Relaxed structures: P63mc BeO(10-10) on R-3m Sr2NBr(10-14)

6 cells of BeO(10-10) on 2 of Sr2NBr(10-14), with [1-210] along [1-210]; the film is strained by −1.8% and −2.7% in the plane and +1.0% along its normal. The learned potential PET-MAD placed the film on the substrate, for up to three pairs of terminations. DFT then relaxed up to 6 Å on each side of the interface, with the rest of the substrate held and the rest of the film rigid, and the same atoms of each slab alone.

The interface (84 Be, 14 Br, 14 N, 84 O and 28 Sr atoms), relaxed in r2SCAN+rVV10:
224
Lattice="7.8461 0 0 0 8.5768 0 0 0 48" pbc="T T F"
Br 3.918 2.003 6.695
Br 7.841 2.003 6.695
Sr 1.963 4.688 6.719
Sr 5.886 4.688 6.719
N 3.92 6.227 7.129
N 7.843 6.227 7.129
Sr 1.958 8.01 7.165
Sr 5.881 8.01 7.165
Sr 3.919 6.427 9.6
Sr 7.842 6.427 9.6
Br 1.96 3.846 9.778
Br 5.883 3.846 9.778
N 1.958 8.18 9.79
N 5.882 8.18 9.79
Sr 0.001 1.31 10.006
Sr 3.924 1.31 10.006
Sr 1.962 8.246 12.412
Sr 5.885 8.246 12.412
N 0 1.399 12.67
N 3.923 1.399 12.67
Br 0 5.688 12.67
Br 3.923 5.688 12.67
Sr 1.962 3.128 12.928
Sr 5.885 3.128 12.928
Sr 0 1.464 15.297
Sr 3.923 1.464 15.297
N 1.962 3.193 15.555
N 5.885 3.193 15.555
Br 1.962 7.482 15.555
Br 5.885 7.482 15.555
Sr 0 4.923 15.813
Sr 3.923 4.923 15.813
Sr 1.962 3.259 18.182
Sr 5.885 3.259 18.182
Br 0 0.7 18.44
Br 3.923 0.7 18.44
N 0 4.988 18.44
N 3.923 4.988 18.44
Sr 1.962 6.717 18.698
Sr 5.885 6.717 18.698
Sr 0.005 5.058 21.055
Sr 3.919 5.058 21.055
Br 5.885 2.43 21.215
Br 1.962 2.446 21.259
N 1.962 6.773 21.306
N 5.885 6.804 21.372
Sr 0.046 8.421 21.66
Sr 3.878 8.421 21.66
Br 3.963 4.251 24.047
Br 7.808 4.251 24.047
Sr 5.885 6.851 24.113
Sr 5.885 1.737 24.189
Sr 1.963 1.861 24.31
Sr 1.963 6.832 24.282
N 0.066 0.033 24.386
N 3.859 0.033 24.386
Be 0.466 0.286 26.105
Be 3.461 0.285 26.104
O 0.651 1.882 26.416
O 3.278 1.882 26.416
O 5.887 1.841 26.531
O 0.667 6.111 26.457
O 3.262 6.111 26.457
O 5.887 6.11 26.467
Be 0.647 4.615 26.659
Be 3.281 4.615 26.658
Be 5.887 0.337 26.788
Be 5.887 4.638 26.765
O 1.965 8.298 27.004
Be 1.964 2.3 27.192
Be 4.537 2.355 27.209
Be 7.238 2.355 27.209
O 1.964 3.981 27.209
Be 1.964 6.714 27.176
Be 4.555 6.673 27.18
Be 7.22 6.673 27.18
O 4.576 8.279 27.231
O 7.199 8.279 27.232
O 4.581 3.993 27.269
O 7.194 3.993 27.269
Be 1.964 0.219 28.646
Be 4.547 0.23 28.802
Be 7.228 0.23 28.802
O 1.964 1.841 28.766
O 4.572 1.851 28.794
O 7.203 1.851 28.794
Be 1.964 4.532 28.816
O 1.964 6.149 28.778
O 4.578 6.139 28.79
O 7.196 6.139 28.79
Be 4.572 4.529 28.856
Be 7.203 4.53 28.856
Be 0.667 2.351 29.573
Be 3.261 2.351 29.573
Be 5.887 2.356 29.576
O 0.666 3.991 29.594
O 3.263 3.991 29.594
O 5.887 3.993 29.601
Be 0.662 6.671 29.571
Be 3.266 6.671 29.571
Be 5.887 6.669 29.573
O 0.676 8.285 29.564
O 3.252 8.286 29.564
O 5.887 8.29 29.584
Be 0.657 0.232 31.142
Be 3.272 0.232 31.142
Be 5.887 0.232 31.142
O 0.657 1.851 31.13
O 3.272 1.851 31.13
O 5.887 1.851 31.13
Be 0.657 4.52 31.142
Be 3.272 4.52 31.142
Be 5.887 4.52 31.142
O 0.657 6.139 31.13
O 3.272 6.139 31.13
O 5.887 6.139 31.13
Be 1.964 2.376 31.928
Be 4.58 2.376 31.928
Be 7.195 2.376 31.928
O 1.964 3.996 31.941
O 4.58 3.996 31.941
O 7.195 3.996 31.941
Be 1.964 6.664 31.928
Be 4.58 6.664 31.928
Be 7.195 6.664 31.928
O 1.964 8.284 31.941
O 4.58 8.284 31.941
O 7.195 8.284 31.941
Be 1.964 0.232 33.494
Be 4.58 0.232 33.494
Be 7.195 0.232 33.494
O 1.964 1.851 33.482
O 4.58 1.851 33.482
O 7.195 1.851 33.482
Be 1.964 4.52 33.494
Be 4.58 4.52 33.494
Be 7.195 4.52 33.494
O 1.964 6.139 33.482
O 4.58 6.139 33.482
O 7.195 6.139 33.482
Be 0.657 2.376 34.281
Be 3.272 2.376 34.281
Be 5.887 2.376 34.281
O 0.657 3.996 34.293
O 3.272 3.996 34.293
O 5.887 3.996 34.293
Be 0.657 6.664 34.281
Be 3.272 6.664 34.281
Be 5.887 6.664 34.281
O 0.657 8.284 34.293
O 3.272 8.284 34.293
O 5.887 8.284 34.293
Be 0.657 0.232 35.846
Be 3.272 0.232 35.846
Be 5.887 0.232 35.846
O 0.657 1.851 35.834
O 3.272 1.851 35.834
O 5.887 1.851 35.834
Be 0.657 4.52 35.846
Be 3.272 4.52 35.846
Be 5.887 4.52 35.846
O 0.657 6.139 35.834
O 3.272 6.139 35.834
O 5.887 6.139 35.834
Be 1.964 2.376 36.633
Be 4.58 2.376 36.633
Be 7.195 2.376 36.633
O 1.964 3.996 36.646
O 4.58 3.996 36.646
O 7.195 3.996 36.646
Be 1.964 6.664 36.633
Be 4.58 6.664 36.633
Be 7.195 6.664 36.633
O 1.964 8.284 36.646
O 4.58 8.284 36.646
O 7.195 8.284 36.646
Be 1.964 0.222 38.206
Be 4.58 0.222 38.206
Be 7.195 0.222 38.206
O 1.964 1.849 38.182
O 4.58 1.849 38.182
O 7.195 1.849 38.182
Be 1.964 4.51 38.206
Be 4.58 4.51 38.206
Be 7.195 4.51 38.206
O 1.964 6.137 38.182
O 4.58 6.137 38.182
O 7.195 6.137 38.182
Be 0.657 2.389 38.937
Be 3.272 2.389 38.937
Be 5.887 2.389 38.937
Be 0.657 6.677 38.937
Be 3.272 6.677 38.937
Be 5.887 6.677 38.937
O 0.657 3.994 38.988
O 3.272 3.994 38.988
O 5.887 3.994 38.988
O 0.657 8.282 38.988
O 3.272 8.282 38.988
O 5.887 8.282 38.988
O 0.656 1.849 40.549
O 3.271 1.849 40.549
O 5.886 1.849 40.549
O 0.656 6.137 40.549
O 3.271 6.137 40.549
O 5.886 6.137 40.549
Be 0.654 0.223 40.642
Be 3.27 0.223 40.642
Be 5.885 0.223 40.642
Be 0.654 4.511 40.642
Be 3.27 4.511 40.642
Be 5.885 4.511 40.642
Be 1.963 2.515 41.068
Be 4.579 2.515 41.068
Be 7.194 2.515 41.068
Be 1.963 6.804 41.068
Be 4.579 6.804 41.068
Be 7.194 6.804 41.068
O 1.962 3.983 41.322
O 4.577 3.983 41.322
O 7.193 3.983 41.322
O 1.962 8.271 41.322
O 4.577 8.271 41.322
O 7.193 8.271 41.322

The strained slab of P63mc BeO(10-10) alone (84 Be and 84 O atoms), relaxed in r2SCAN+rVV10:
168
Lattice="7.8461 0 0 0 8.5768 0 0 0 28" pbc="T T F"
O 0.658 1.842 6.554
O 3.273 1.842 6.554
O 5.888 1.842 6.554
O 0.658 6.13 6.554
O 3.273 6.13 6.554
O 5.888 6.13 6.554
Be 0.658 0.376 6.796
Be 3.273 0.376 6.796
Be 5.888 0.376 6.796
Be 0.658 4.664 6.796
Be 3.273 4.664 6.796
Be 5.888 4.664 6.796
Be 1.965 2.372 7.227
Be 4.581 2.372 7.227
Be 7.196 2.372 7.227
Be 1.965 6.66 7.227
Be 4.581 6.66 7.227
Be 7.196 6.66 7.227
O 1.965 4.001 7.321
O 4.581 4.001 7.321
O 7.196 4.001 7.321
O 1.965 8.29 7.321
O 4.581 8.29 7.321
O 7.196 8.29 7.321
Be 1.966 0.246 8.939
Be 4.581 0.246 8.938
Be 7.196 0.246 8.938
O 1.966 1.854 8.893
O 4.581 1.854 8.892
O 7.196 1.854 8.892
Be 1.966 4.534 8.938
Be 4.581 4.534 8.939
Be 7.197 4.534 8.939
O 1.966 6.142 8.892
O 4.581 6.142 8.893
O 7.197 6.143 8.893
Be 0.658 2.367 9.675
Be 3.274 2.367 9.675
Be 5.889 2.367 9.675
O 0.658 3.998 9.7
O 3.273 3.998 9.7
O 5.889 3.999 9.7
Be 0.658 6.655 9.675
Be 3.273 6.655 9.675
Be 5.889 6.655 9.675
O 0.658 8.287 9.7
O 3.273 8.287 9.7
O 5.889 8.287 9.7
O 0.658 1.855 11.242
O 3.274 1.855 11.242
O 5.889 1.855 11.242
O 0.658 6.143 11.242
O 3.274 6.143 11.242
O 5.889 6.143 11.242
Be 0.658 0.235 11.255
Be 3.274 0.235 11.255
Be 5.889 0.235 11.255
Be 0.658 4.524 11.255
Be 3.274 4.524 11.255
Be 5.889 4.524 11.255
Be 1.966 2.38 12.041
Be 4.581 2.38 12.041
Be 7.197 2.38 12.041
Be 1.966 6.668 12.041
Be 4.581 6.668 12.041
Be 7.197 6.668 12.041
O 1.966 4 12.054
O 4.581 4 12.054
O 7.197 4 12.054
O 1.966 8.288 12.054
O 4.582 8.288 12.054
O 7.197 8.288 12.054
Be 1.966 0.235 13.607
Be 4.581 0.235 13.607
Be 7.197 0.235 13.607
O 1.966 1.855 13.595
O 4.582 1.855 13.595
O 7.197 1.855 13.595
Be 1.966 4.524 13.607
Be 4.581 4.524 13.607
Be 7.197 4.524 13.607
O 1.966 6.143 13.595
O 4.582 6.143 13.595
O 7.197 6.143 13.595
Be 0.658 2.38 14.393
Be 3.274 2.38 14.393
Be 5.889 2.38 14.393
O 0.658 4 14.406
O 3.274 4 14.406
O 5.889 4 14.406
Be 0.658 6.668 14.393
Be 3.274 6.668 14.393
Be 5.889 6.668 14.393
O 0.658 8.288 14.406
O 3.274 8.288 14.406
O 5.889 8.288 14.406
O 0.658 1.855 15.947
O 3.274 1.855 15.947
O 5.889 1.855 15.947
O 0.658 6.143 15.947
O 3.274 6.143 15.947
O 5.889 6.143 15.947
Be 0.658 0.235 15.959
Be 3.274 0.235 15.959
Be 5.889 0.235 15.959
Be 0.658 4.524 15.959
Be 3.274 4.524 15.959
Be 5.889 4.524 15.959
Be 1.966 2.38 16.746
Be 4.581 2.38 16.746
Be 7.197 2.38 16.746
Be 1.966 6.668 16.746
Be 4.581 6.668 16.746
Be 7.197 6.668 16.746
O 1.966 4 16.758
O 4.581 4 16.758
O 7.197 4 16.758
O 1.966 8.288 16.758
O 4.581 8.288 16.758
O 7.197 8.288 16.758
Be 1.966 0.226 18.319
Be 4.581 0.226 18.319
Be 7.197 0.226 18.319
O 1.966 1.853 18.295
O 4.581 1.853 18.295
O 7.197 1.853 18.295
Be 1.966 4.514 18.319
Be 4.581 4.514 18.319
Be 7.197 4.514 18.319
O 1.966 6.141 18.295
O 4.581 6.141 18.295
O 7.197 6.141 18.295
Be 0.658 2.392 19.049
Be 3.274 2.392 19.049
Be 5.889 2.392 19.049
Be 0.658 6.681 19.049
Be 3.274 6.681 19.049
Be 5.889 6.681 19.049
O 0.658 3.997 19.101
O 3.274 3.997 19.101
O 5.889 3.997 19.101
O 0.658 8.286 19.101
O 3.274 8.286 19.101
O 5.889 8.286 19.101
O 0.657 1.852 20.662
O 3.273 1.852 20.662
O 5.888 1.852 20.662
O 0.657 6.141 20.662
O 3.273 6.141 20.662
O 5.888 6.141 20.662
Be 0.656 0.226 20.755
Be 3.272 0.226 20.755
Be 5.887 0.226 20.755
Be 0.656 4.515 20.755
Be 3.272 4.515 20.755
Be 5.887 4.515 20.755
Be 1.965 2.519 21.181
Be 4.58 2.519 21.181
Be 7.196 2.519 21.181
Be 1.965 6.808 21.181
Be 4.58 6.808 21.181
Be 7.196 6.808 21.181
O 1.964 3.987 21.435
O 4.579 3.987 21.435
O 7.194 3.987 21.435
O 1.964 8.275 21.435
O 4.579 8.275 21.435
O 7.194 8.275 21.435
